Relaxed structures from a DFT study of interstitial H near the interface of amorphous Al2O3 on amorphous InGaZn4O7

They can include metastable forms and reference structures, such as a clean host or a free molecule. Learned potentials proposed many of the starting structures, and made any amorphous part.

A periodic cell (Al104Ga22HIn22O310Zn88, charge -1), relaxed in HSE06:
547
Lattice="11 11 0 -11 11 0 0 0 25.5228" pbc="T T T"
Zn 3.568 4.394 0.029
Al 3.612 12.339 0.034
Al -7.384 12.352 0.022
Zn 3.571 15.394 0.031
Zn 0.557 1.348 0.177
O -2.44 7.764 0.161
Zn 0.554 12.342 0.171
O -5.484 14.886 0.159
O 5.516 14.883 0.167
O -2.441 18.762 0.164
Al -0.313 4.596 0.334
Zn 2.242 6.965 0.345
Al -0.313 15.592 0.324
Zn 2.246 17.967 0.342
Zn -0.484 7.911 0.415
Zn -5.913 8.636 0.35
Zn 5.085 8.631 0.36
Zn -0.482 18.91 0.419
Ga -4.355 11.5 0.487
Ga 6.641 11.496 0.498
O -3.993 9.733 0.553
O 7.001 9.729 0.565
In -3.432 5.831 0.655
In -3.428 16.828 0.656
O -7.802 8.84 0.761
O 3.195 8.832 0.763
O 2.997 5.613 1.419
O -4.995 7.21 1.409
O 6.009 7.201 1.416
Zn -2.379 13.294 1.409
Zn 8.62 13.291 1.417
O 2.997 16.616 1.42
O 3.959 12.85 1.693
O -7.043 12.861 1.683
O -0.562 1.556 1.824
O -0.562 12.555 1.821
O -3.226 3.975 2.059
O -0.131 4.486 2.117
O 0.865 7.603 2.096
In -3.252 8.458 2.092
In 7.748 8.452 2.099
O -4.13 12.361 2.094
O 6.869 12.356 2.105
O -3.226 14.981 2.054
O -0.128 15.481 2.106
O 0.866 18.603 2.094
In -5.279 14.196 2.255
In 5.722 14.193 2.257
Zn 4.46 6.523 2.377
Zn 4.463 17.526 2.372
O -2.362 6.585 2.541
O -2.343 17.588 2.547
Zn 1.366 5.708 2.57
Zn -8.634 8.9 2.6
Zn 2.366 8.899 2.603
Zn 1.364 16.706 2.566
Zn -0.272 10.899 2.796
Zn 10.724 10.896 2.792
O -1.462 9.364 2.934
O -1.463 20.362 2.937
O -9.317 10.683 3.034
O 1.684 10.68 3.043
Ga -7.943 11.961 3.039
Ga 3.057 11.957 3.051
Zn 0.337 13.798 3.148
Zn 0.337 2.797 3.15
O 4.87 4.872 3.303
O 4.874 15.875 3.299
Zn -0.509 7.703 3.542
Zn -0.512 18.697 3.538
In -2.06 4.825 3.63
O -7.207 7.915 3.615
O 3.793 7.913 3.62
O -4.044 9.585 3.618
O 6.956 9.577 3.626
In -2.058 15.825 3.632
O 2.183 2.45 3.787
O -6.597 11.019 3.837
Zn -4.69 11.646 3.848
O 2.18 13.448 3.792
O 4.401 11.013 3.853
Zn 6.303 11.642 3.856
O 1.964 5.463 4.442
Zn -5.707 8.936 4.431
Zn 5.295 8.93 4.44
O -5.439 13.544 4.353
O 5.547 13.545 4.356
O 1.961 16.46 4.442
In 3.439 3.857 4.636
Ga -2.363 10.006 4.578
Ga 8.636 10.004 4.582
In 3.444 14.857 4.624
O -0.788 3.393 4.682
O -0.785 14.401 4.678
Zn -5.242 5.709 4.83
O -0.729 11.155 4.783
O 10.271 11.154 4.779
Zn -5.239 16.704 4.83
O 0.916 8.371 4.875
O 0.916 19.373 4.868
O -1.035 6.294 5.006
O -1.036 17.3 5.021
Zn 2.606 7.317 5.081
Zn 2.606 18.315 5.074
Zn -9.995 10.314 5.207
Zn 1.001 10.312 5.222
O -3.418 5.014 5.277
O -3.415 16.013 5.278
O -3.329 11.415 5.353
O 7.669 11.416 5.351
O -4.658 7.364 5.549
O 6.341 7.357 5.557
In 0.39 4.825 5.73
O -2.075 8.613 5.743
Zn 4.251 11.447 5.743
Zn -6.746 11.463 5.723
In 0.39 15.828 5.737
O -2.078 19.619 5.76
Ga -2.881 6.857 5.893
Zn 9.418 12.535 5.934
Ga -2.882 17.858 5.904
Zn -1.579 12.524 5.952
O -6.354 15.63 6.084
O 4.638 15.634 6.079
O -5.91 9.737 6.188
O 5.107 9.733 6.198
O -8.596 11.216 6.205
O 2.401 11.212 6.22
In -4.547 14.21 6.183
In 6.444 14.209 6.181
In -0.274 7.922 6.604
In -0.268 18.927 6.599
O 1.812 3.576 6.665
O 1.797 14.581 6.687
O 3.239 18.73 6.847
O 3.238 7.729 6.855
Zn -4.371 10.803 6.911
Zn 6.637 10.806 6.919
Zn 1.519 1.654 7.041
O -5.631 12.454 7.009
O 5.365 12.451 7.024
Zn 1.521 12.655 7.051
O 8.184 13.447 7.14
O -2.806 13.45 7.15
Zn -5.678 8.133 7.228
Zn 5.31 8.129 7.235
O 0.564 6.149 7.412
O 0.558 17.155 7.426
O 0.713 9.469 7.487
Zn -8.241 9.586 7.457
Zn 2.737 9.576 7.485
O 0.728 20.466 7.486
O -0.3 1.461 7.598
O -0.298 12.462 7.612
O -2.25 6.918 7.709
O -2.262 17.919 7.724
Zn 4.699 5.12 7.97
Zn 4.685 16.111 7.966
Zn 2.322 6.781 8.248
O 6.257 15.039 8.183
O -4.727 15.051 8.185
Zn 2.326 17.786 8.239
O -4.235 9.64 8.444
Zn -1.294 2.852 8.549
Ga 1.983 3.829 8.521
O -5.4 6.752 8.523
O 5.612 6.761 8.538
O 6.772 9.67 8.471
Ga 1.975 14.829 8.542
Zn -6.751 12.185 8.578
Zn 4.234 12.165 8.589
Zn -1.279 13.856 8.566
Zn 0.042 10.824 8.682
Zn 0.041 21.826 8.661
Zn -3.685 5.622 8.831
Zn -3.98 13.385 8.817
Zn 6.994 13.365 8.807
Zn -3.673 16.635 8.84
O -7.158 10.301 8.919
O 3.817 10.291 8.938
O -8.434 13.114 8.892
O 2.556 13.111 8.901
Zn -0.733 5.705 8.963
Zn -0.732 16.717 8.981
O 3.129 5.115 9.105
In -2.664 8.513 9.133
In 8.332 8.524 9.14
O 3.12 16.122 9.111
O -2.205 4.464 9.338
O 0.408 3.998 9.413
O -2.195 15.47 9.353
O 0.412 15.009 9.455
O -1.501 10.122 9.698
O 9.514 10.125 9.716
O 2.355 7.734 9.861
O -5.299 12.416 9.921
O 5.686 12.401 9.937
O 2.368 18.735 9.862
Zn -5.286 10.246 10.089
Zn 5.705 10.248 10.121
O -2.414 13.047 10.095
O 8.563 13.037 10.071
O -0.525 7.097 10.275
O -9.809 10.961 10.259
O 1.159 10.962 10.291
O -0.533 18.129 10.283
O -3.46 7.077 10.383
Zn -5.468 7.272 10.386
Zn 5.541 7.28 10.403
O -3.446 18.098 10.414
In -8.137 9.61 10.693
In 2.835 9.6 10.725
Ga -2.415 11.365 10.824
Ga 8.577 11.377 10.842
In -8.835 12.687 10.984
In 2.143 12.683 10.993
Ga -2.571 3.663 11.113
Ga 1.101 7.271 11.101
Ga -2.55 14.682 11.13
Ga 1.105 18.264 11.078
Zn 3.497 5.1 11.227
O -6.222 8.841 11.232
O 4.77 8.843 11.242
Zn 3.476 16.105 11.231
O 6.606 14.885 11.342
Zn 0.432 4.395 11.381
O -3.834 10.427 11.38
O 7.186 10.402 11.399
Ga -5.57 13.467 11.396
Ga 5.397 13.468 11.397
O -4.37 14.891 11.363
Zn 0.422 15.393 11.429
Zn -0.195 20.983 11.425
Zn -0.212 9.925 11.481
O -7.27 14.175 11.483
O 3.698 14.183 11.474
Zn -2.012 6.922 11.699
Zn -2.007 17.972 11.741
O -1.38 4.9 11.843
O -7.492 11.311 11.816
O 3.511 11.323 11.805
O -6.052 6.146 11.937
O 4.97 6.14 11.947
O -1.385 15.948 11.861
O 1.745 5.754 12.036
O 1.223 8.8 12.084
O 1.724 16.775 12.07
O 1.216 19.813 12.055
O 0.758 2.657 12.156
O -1.213 11.41 12.194
O 9.819 11.448 12.171
O 0.73 13.64 12.185
O -1.61 8.663 12.54
O -1.574 19.664 12.669
Zn -4.536 5.282 12.76
Zn -4.511 16.296 12.79
O -2.558 2.601 12.875
O -2.509 13.654 12.911
Zn -6.244 7.86 12.977
Zn 4.754 7.859 12.984
Zn -3.241 9.613 13.025
Ga -0.799 1.999 13.142
Zn 7.767 9.606 13.059
O -5.341 12.629 13.131
Ga -0.805 12.946 13.141
O 5.614 12.666 13.154
Al -6.852 11.535 13.415
Al 4.105 11.547 13.419
O -2.994 6.216 13.546
O -2.987 17.254 13.621
Zn 0.04 19.578 13.715
Zn -1.299 5.288 13.803
Zn -1.317 16.308 13.82
O 3.042 7.537 13.877
Zn -0.231 8.533 13.895
O 3.043 18.553 13.896
Al 2.055 6.072 14.007
Al 2.053 17.087 14.047
Zn 1.592 2.677 14.149
O -4.649 8.332 14.108
O 6.352 8.353 14.103
Ga -3.859 13.41 14.131
Ga 7.125 13.434 14.132
Zn 4.327 14.248 14.101
Zn -6.665 14.254 14.086
O 2.748 4.425 14.226
O 0.286 6.602 14.221
Zn 1.544 13.703 14.197
O -6.745 9.995 14.343
O 4.217 10.007 14.334
O -7.783 12.662 14.277
O 3.157 12.678 14.255
O -4.789 15.06 14.345
O 2.776 15.46 14.259
O 0.277 17.68 14.283
O 0.234 1.227 14.401
O -0.505 3.669 14.365
O -0.405 14.788 14.414
O 6.22 15.095 14.36
O 0.129 12.27 14.508
O -3.761 10.642 14.633
O 7.211 10.666 14.636
O 1.194 9.638 14.804
O 1.255 20.636 14.848
Al -3.352 7.344 14.88
Al 2.816 8.939 14.914
Al -8.123 8.945 14.954
Al -3.437 18.335 14.979
Al -5.185 9.77 15.272
Al 5.777 9.781 15.26
O -1.794 8.006 15.385
Al -10.623 11.007 15.566
Al 0.337 10.977 15.611
O -3.177 12.88 15.777
O 7.789 12.924 15.799
O -1.994 18.875 15.853
O 4.372 5.678 16.009
O 1.902 6.017 16.006
O 9.715 10.46 15.975
Al -2.844 11.167 16.021
Al 8.119 11.214 16.014
O 1.919 17.052 16.034
Al -0.266 3.757 16.083
Al 2.984 4.43 16.144
Al 0.262 6.665 16.059
O -1.284 10.393 16.084
O 4.59 14.237 16.149
Al -0.212 14.795 16.132
Al -5.081 15.776 16.06
Al 5.996 15.838 16.065
O 4.442 16.716 16.051
Al 0.271 17.715 16.102
O 1.487 3.27 16.243
O -6.402 14.241 16.155
Al 3.045 15.43 16.163
O -4.184 17.38 16.225
O -3.987 6.459 16.268
O 1.526 14.291 16.276
O -0.892 5.4 16.485
O 3.19 8.446 16.559
O -7.813 8.452 16.605
O -5.682 11.176 16.564
O 5.333 11.177 16.561
O -0.849 16.451 16.619
O -4.607 8.933 16.733
O 6.325 8.898 16.7
O -3.554 4.243 16.997
O 0.387 8.194 16.985
Al -1.318 8.779 16.98
O -3.573 15.162 16.974
Al -1.277 19.989 16.969
O -10.067 11.543 17.062
O 0.969 11.557 17.059
Al -6.165 12.793 17.124
Al 4.857 12.795 17.123
O 0.331 19.223 17.064
O -1.122 2.851 17.25
O -1.138 13.903 17.256
Al 3.496 6.493 17.378
Al 3.468 17.518 17.391
Al 1.605 2.024 17.529
Al -2.471 5.617 17.542
Al 1.642 13.023 17.538
Al -3.031 13.53 17.53
Al 7.985 13.636 17.54
Al -2.423 16.369 17.552
H -1.785 7.303 17.673
O 7.727 10.992 17.745
Al 6.414 7.453 17.784
Al 1.93 8.668 17.794
O -3.29 11.076 17.758
Al 1.919 19.69 17.837
O 3.081 4.721 17.93
Al -4.627 7.515 17.862
O -7.725 12.56 17.945
O 3.103 15.733 17.944
Al 6.073 10.236 17.974
Al -4.923 10.295 17.993
O 3.305 12.551 17.959
O -4.835 13.369 18.207
O 6.173 13.376 18.209
O 5.012 6.567 18.427
O -6.073 6.665 18.456
O 2.421 7.212 18.607
O -3.223 17.596 18.559
O 2.354 18.204 18.61
O -1.48 9.504 18.668
O -1.505 20.457 18.673
O -3.542 6.472 18.769
O 2.211 10.029 18.841
O 1.093 2.962 18.928
O -8.781 10.056 18.862
O 1.101 13.959 18.93
Al -0.808 3.125 19.088
O -1.825 4.637 19.06
O 5.992 8.819 19.085
O -5.029 8.884 19.104
O -2.195 12.92 19.098
O 8.778 12.935 19.094
Al -0.791 14.09 19.108
O -1.817 15.596 19.112
Al -2.046 11.154 19.233
Al 8.928 11.168 19.234
Al 3.319 11.337 19.247
O 5.083 11.126 19.315
O -5.922 11.187 19.329
Al -7.683 11.377 19.262
Al 2.512 4.194 19.483
Al 2.525 15.199 19.495
Al -5.263 14.107 19.727
Al 5.706 14.074 19.74
Al -5.781 5.946 20.049
Al -1.021 8.489 20.015
O 1.14 5.305 20.064
Al 5.185 5.939 20.065
O 0.711 8.402 20.149
O -7.06 14.108 20.111
O 3.915 14.085 20.127
O -4.552 15.702 20.055
O 1.144 16.3 20.075
Al -2.825 16.641 20.148
Al -1.001 19.531 20.069
O -4.605 4.629 20.158
Al -2.863 5.58 20.178
O 0.722 19.431 20.17
Al 2.014 6.976 20.314
O -0.31 11.281 20.283
O 10.668 11.271 20.27
Al 2.026 17.968 20.329
O -1.722 7 20.44
Al 1.163 10.141 20.414
Al -9.826 10.163 20.434
O -1.688 18.027 20.462
O 3.572 5.577 20.631
Al -5.973 8.648 20.578
Al 5.041 8.64 20.565
O -3.24 10.835 20.557
O 7.757 10.823 20.562
O 3.585 16.581 20.631
Al 6.096 11.329 20.841
O -8.566 11.445 20.8
O 2.451 11.405 20.792
O -0.481 3.054 20.935
Al -4.894 11.358 20.859
O -7.7 8.34 20.978
O 3.313 8.332 20.969
O -0.466 14.046 20.951
O -5.168 7.171 21.202
O 5.852 7.155 21.187
O 5.875 13.035 21.159
O -5.096 13.082 21.158
Al 0.571 4.375 21.415
Al 0.575 15.373 21.425
O -1.483 9.183 21.625
Al -0.267 1.453 21.66
O -5.716 10.006 21.653
O 5.299 9.982 21.659
Al -0.252 12.446 21.671
O -1.482 20.204 21.654
Al -6.746 13.638 21.849
Al 4.243 13.62 21.861
O 2.185 3.771 22.04
O -2.62 5.541 22.033
O -2.625 16.559 22.019
O 1.835 6.639 22.127
O 2.182 14.766 22.052
O 1.836 17.637 22.135
Al -1.981 7.304 22.162
Al -2.58 10.497 22.209
Al 8.406 10.502 22.23
Al -1.976 18.309 22.186
O -10.056 10.092 22.372
O 0.954 10.059 22.36
Al 3.28 5.341 22.495
O -1.761 12.14 22.528
O 9.23 12.144 22.528
Al 3.288 16.336 22.497
Al -8.662 11.337 22.588
Al 2.342 11.309 22.576
Al -8.024 8.066 22.743
Al 2.973 8.067 22.734
O 3.944 12.143 22.795
O -7.05 12.16 22.782
O -6.291 15.085 22.822
O 4.7 15.066 22.838
O 1.053 1.637 22.931
O 1.069 12.615 22.936
O -0.205 4.807 22.966
O -3.369 7.922 23.007
O 7.629 7.938 23.006
O -4.161 11.326 22.991
O 6.84 11.316 23.013
O -0.216 15.828 22.96
Al -5.031 7.215 23.075
Al 5.972 7.218 23.076
O -6.795 6.825 23.171
O 4.209 6.829 23.156
Al -2.038 4.585 23.347
O -0.57 7.485 23.252
Al -0.387 9.297 23.346
Al -2.045 15.594 23.334
O -0.565 18.5 23.267
Al -5.935 10.571 23.375
Al 5.065 10.566 23.382
O -3.443 14.388 23.398
O 7.556 14.382 23.409
Al -0.388 20.316 23.366
O -7.745 9.85 23.479
O 3.258 9.838 23.481
Al -3.103 12.665 23.539
Al 0.817 6.36 23.641
Al 7.893 12.662 23.552
Al 0.817 17.361 23.644
Al 1.633 3.284 23.763
Al 1.644 14.27 23.77
O -2.034 9.944 23.874
O 8.963 9.953 23.896
Al -4.958 15.221 23.997
Al 6.039 15.217 24.001
O 2.278 5.1 24.082
O -5.247 8.872 24.073
O 5.753 8.865 24.084
O 2.278 16.096 24.088
O -4.474 5.879 24.216
O 1.933 7.865 24.205
O -4.466 16.882 24.21
O 1.931 18.874 24.208
Al -3.299 8.89 24.533
Al 7.696 8.894 24.545
O -8.003 13.742 24.762
O 2.996 13.735 24.781
Al -8.884 9.573 24.989
Al 2.113 9.565 24.988
O 0.386 3.174 25.098
O -1.924 4.75 25.125
O 0.293 9.531 25.065
O -5.955 11.414 25.074
O 5.043 11.405 25.084
O 0.378 14.168 25.083
O -1.926 15.753 25.116
O 0.296 20.54 25.08
O -2.985 12.479 25.263
O 8.013 12.475 25.275
O 0.344 6.16 25.414
O 0.344 17.16 25.414
O -8.828 11.323 25.485
O 2.169 11.311 25.498
